Relaxed crystal structures

Rb2LiGaF6 (R-3m), relaxed in r2SCAN:
{"group": "R-3m", "cell": {"a": 5.839, "c": 28.397}, "sites": [["Rb", "6c", 0, 0, 0.1275], ["Rb", "6c", 0, 0, 0.2833], ["Li", "6c", 0, 0, 0.4039], ["Ga", "3a", 0, 0, 0], ["Ga", "3b", 0, 0, 0.5], ["F", "18h", 0.1481, 0.8519, 0.4593], ["F", "18h", 0.1559, 0.8441, 0.0381]]}

TmGaO3 (Pnma), relaxed in r2SCAN:
{"group": "Pnma", "cell": {"a": 5.502, "b": 7.481, "c": 5.177}, "sites": [["Tm", "4c", 0.0717, 0.25, 0.9792], ["Ga", "4b", 0, 0, 0.5], ["O", "4c", 0.4592, 0.25, 0.1159], ["O", "8d", 0.306, 0.0588, 0.6915]]}

TmGaO3 (Pnma), relaxed in HSEsol:
{"group": "Pnma", "cell": {"a": 5.458, "b": 7.414, "c": 5.137}, "sites": [["Tm", "4c", 0.0719, 0.25, 0.9793], ["Ga", "4b", 0, 0, 0.5], ["O", "4c", 0.4592, 0.25, 0.1154], ["O", "8d", 0.306, 0.0586, 0.6914]]}
